Relaxed structures from a DFT study of a vacancy of Ge next to interstitial F in SiGe (F-43m)

They can include metastable forms and reference structures, such as a clean host or a free molecule. Learned potentials proposed many of the starting structures, and made any amorphous part.

A periodic cell (FGe107Si108, charge -1, net moment 2 μB), relaxed in HSE06:
216
Lattice="-0.0001 0 -16.6403 16.6402 0 0.0001 0 -16.6402 0" pbc="T T T"
Ge 13.821 -13.821 -16.617
Ge 11.078 -11.079 -16.637
Si 16.448 -16.449 -16.45
Si 6.922 -15.262 -15.265
Si 4.147 -12.498 -15.268
Si 9.693 -12.473 -15.255
Si 1.386 -9.702 -15.257
Si 6.924 -9.704 -15.259
Si 12.473 -9.693 -15.255
Si 4.154 -6.921 -15.263
Si 9.704 -6.924 -15.259
Si 15.262 -6.922 -15.265
Si 6.921 -4.154 -15.262
Si 1.417 -4.106 -15.326
Si 12.497 -4.147 -15.267
Si 4.106 -1.417 -15.326
Si 9.702 -1.386 -15.257
Si 1.345 -15.2 -15.203
Si 12.455 -15.239 -15.242
Si 15.239 -12.455 -15.242
Si 15.199 -1.345 -15.202
Ge 5.541 -13.872 -13.875
Ge 11.073 -13.854 -13.857
Ge 2.77 -11.098 -13.876
Ge 8.309 -11.088 -13.867
Ge 13.854 -11.073 -13.857
Ge -0.001 -8.312 -13.871
Ge 5.538 -8.313 -13.875
Ge 11.087 -8.309 -13.867
Ge 2.757 -5.517 -13.896
Ge 8.313 -5.538 -13.875
Ge 13.872 -5.541 -13.875
Ge 0.012 -2.76 -13.897
Ge 5.518 -2.758 -13.896
Ge 11.097 -2.77 -13.876
Ge 2.76 -0.012 -13.897
Ge 8.312 0.001 -13.871
Ge 13.82 -16.613 -13.823
Ge 16.613 -13.82 -13.823
Si 4.147 -15.264 -12.5
Si 9.693 -15.252 -12.476
Si 15.238 -15.239 -12.457
Si 1.384 -12.457 -12.459
Si 6.924 -12.482 -12.484
Si 12.472 -12.472 -12.475
Si 4.156 -9.708 -12.489
Si 9.702 -9.702 -12.483
Si 15.252 -9.693 -12.476
Si 1.389 -6.92 -12.495
Si 6.93 -6.93 -12.488
Si 12.481 -6.924 -12.484
Si 4.153 -4.154 -12.497
Si 9.708 -4.157 -12.489
Si 15.264 -4.147 -12.5
Si 1.381 -1.381 -12.487
Si 6.92 -1.389 -12.495
Si 12.456 -1.384 -12.459
Ge 11.078 -16.634 -11.081
Ge 16.638 -16.638 -11.093
Ge 2.77 -13.873 -11.1
Ge 8.309 -13.864 -11.09
Ge 13.854 -13.854 -11.076
Ge 5.54 -11.094 -11.097
Ge 11.086 -11.087 -11.089
Ge 16.634 -11.078 -11.081
Ge 2.769 -8.318 -11.105
Ge 8.316 -8.316 -11.097
Ge 13.864 -8.309 -11.09
Ge 0 -5.539 -11.103
Ge 5.542 -5.542 -11.106
Ge 11.094 -5.54 -11.097
Ge 2.77 -2.77 -11.101
Ge 8.318 -2.77 -11.105
Ge 13.873 -2.77 -11.1
Ge 5.539 -0.001 -11.103
Si 1.386 -15.254 -9.705
Si 6.924 -15.256 -9.707
Si 12.473 -15.252 -9.696
Si 4.156 -12.486 -9.71
Si 9.702 -12.48 -9.705
Si 15.252 -12.473 -9.696
Si 1.388 -9.702 -9.704
Si 6.931 -9.708 -9.711
Si 12.48 -9.702 -9.705
Si 4.16 -6.935 -9.719
Si 9.708 -6.931 -9.711
Si 15.256 -6.924 -9.707
Si 1.387 -4.157 -9.711
Si 6.935 -4.16 -9.718
Si 12.486 -4.157 -9.71
Si 4.157 -1.387 -9.711
Si 9.701 -1.388 -9.704
Si 15.254 -1.386 -9.705
Ge -0.001 -13.868 -8.315
Ge 5.538 -13.872 -8.316
Ge 11.087 -13.864 -8.311
Ge 2.769 -11.102 -8.32
Ge 8.316 -11.094 -8.319
Ge 13.864 -11.087 -8.311
Ge 0 -8.32 -8.323
Ge 5.545 -8.322 -8.325
Ge 11.094 -8.316 -8.319
Ge 2.776 -5.551 -8.331
Ge 8.322 -5.545 -8.325
Ge 13.872 -5.538 -8.316
Ge 0.004 -2.771 -8.318
Ge 5.551 -2.776 -8.331
Ge 11.102 -2.77 -8.32
Ge 2.771 -0.004 -8.318
Ge 8.32 0 -8.322
Ge 13.868 0.001 -8.315
Si 4.154 -15.26 -6.924
Si 9.704 -15.256 -6.927
Si 15.262 -15.262 -6.925
Si 1.389 -12.492 -6.923
Si 6.93 -12.485 -6.933
Si 12.481 -12.481 -6.927
Si 4.16 -9.716 -6.938
Si 9.708 -9.708 -6.934
Si 15.256 -9.704 -6.927
Si 1.39 -6.94 -6.942
Si 6.937 -6.937 -6.939
Si 12.485 -6.93 -6.933
Si 4.167 -4.167 -6.948
Si 9.716 -4.16 -6.938
Si 15.259 -4.154 -6.924
Si 1.391 -1.391 -6.924
Si 6.939 -1.39 -6.942
Si 12.492 -1.389 -6.923
Ge 2.776 -8.328 -5.554
Ge 0.012 -5.552 -5.555
Ge 5.551 -5.551 -5.554
Ge 2.79 -2.789 -5.556
Ge 8.328 -2.776 -5.554
Ge 5.552 -0.012 -5.555
Ge 2.757 -13.894 -5.52
Ge 8.313 -13.872 -5.541
Ge 13.872 -13.872 -5.544
Ge 0.001 -11.1 -5.542
Ge 5.541 -11.103 -5.544
Ge 11.094 -11.094 -5.543
Ge 8.322 -8.322 -5.548
Ge 13.872 -8.313 -5.541
Ge 11.103 -5.542 -5.544
Ge 13.893 -2.757 -5.52
Ge 0.005 -0.005 -5.531
Ge 11.1 -0.001 -5.542
Si 6.92 -15.26 -4.157
Si 12.497 -15.265 -4.15
Si 4.153 -12.495 -4.156
Si 9.708 -12.486 -4.159
Si 15.265 -12.498 -4.15
Si 1.387 -9.708 -4.16
Si 6.935 -9.716 -4.163
Si 12.486 -9.708 -4.159
Si 4.167 -6.945 -4.169
Si 9.716 -6.935 -4.163
Si 15.26 -6.92 -4.157
Si 1.395 -4.168 -4.171
Si 6.945 -4.167 -4.169
Si 12.494 -4.154 -4.156
Si 4.168 -1.395 -4.171
Si 9.708 -1.387 -4.16
Si 1.418 -15.325 -4.109
Si 15.324 -1.417 -4.109
Ge 0.012 -13.895 -2.763
Ge 5.517 -13.894 -2.76
Ge 11.098 -13.873 -2.773
Ge 2.77 -11.099 -2.773
Ge 8.317 -11.102 -2.772
Ge 13.873 -11.098 -2.773
Ge 0.004 -8.315 -2.774
Ge 5.551 -8.328 -2.779
Ge 11.102 -8.318 -2.772
Ge 2.789 -5.553 -2.793
Ge 8.328 -5.551 -2.779
Ge 13.894 -5.517 -2.76
Ge 5.553 -2.789 -2.793
Ge 11.098 -2.77 -2.773
Ge 8.315 -0.004 -2.774
Ge 13.894 -0.012 -2.763
Ge 0.181 -2.716 -2.721
Ge 2.715 -0.182 -2.72
Si 4.104 -15.325 -1.421
Si 9.702 -15.254 -1.389
Si 1.381 -12.485 -1.384
Si 6.92 -12.492 -1.392
Si 12.457 -12.457 -1.387
Si 4.157 -9.708 -1.39
Si 9.702 -9.702 -1.391
Si 15.254 -9.702 -1.389
Si 1.391 -6.921 -1.394
Si 6.94 -6.94 -1.393
Si 12.492 -6.92 -1.392
Si 4.169 -4.169 -1.399
Si 9.708 -4.157 -1.39
Si 15.325 -4.105 -1.421
Si 6.921 -1.391 -1.394
Si 12.485 -1.381 -1.384
Si 15.201 -15.201 -1.348
F 0.742 -0.745 -0.738
Ge 2.721 -2.72 -0.18
Ge 11.09 -16.638 0
Ge 2.76 -13.895 -0.015
Ge 8.312 -13.868 -0.002
Ge 5.539 -11.1 -0.003
Ge 16.638 -11.09 0
Ge 2.771 -8.315 -0.007
Ge 8.32 -8.32 -0.003
Ge 13.868 -8.312 -0.002
Ge 5.552 -5.552 -0.015
Ge 0.005 -5.527 -0.008
Ge 11.1 -5.539 -0.003
Ge 8.315 -2.771 -0.007
Ge 13.894 -2.76 -0.015
Ge 5.527 -0.005 -0.008
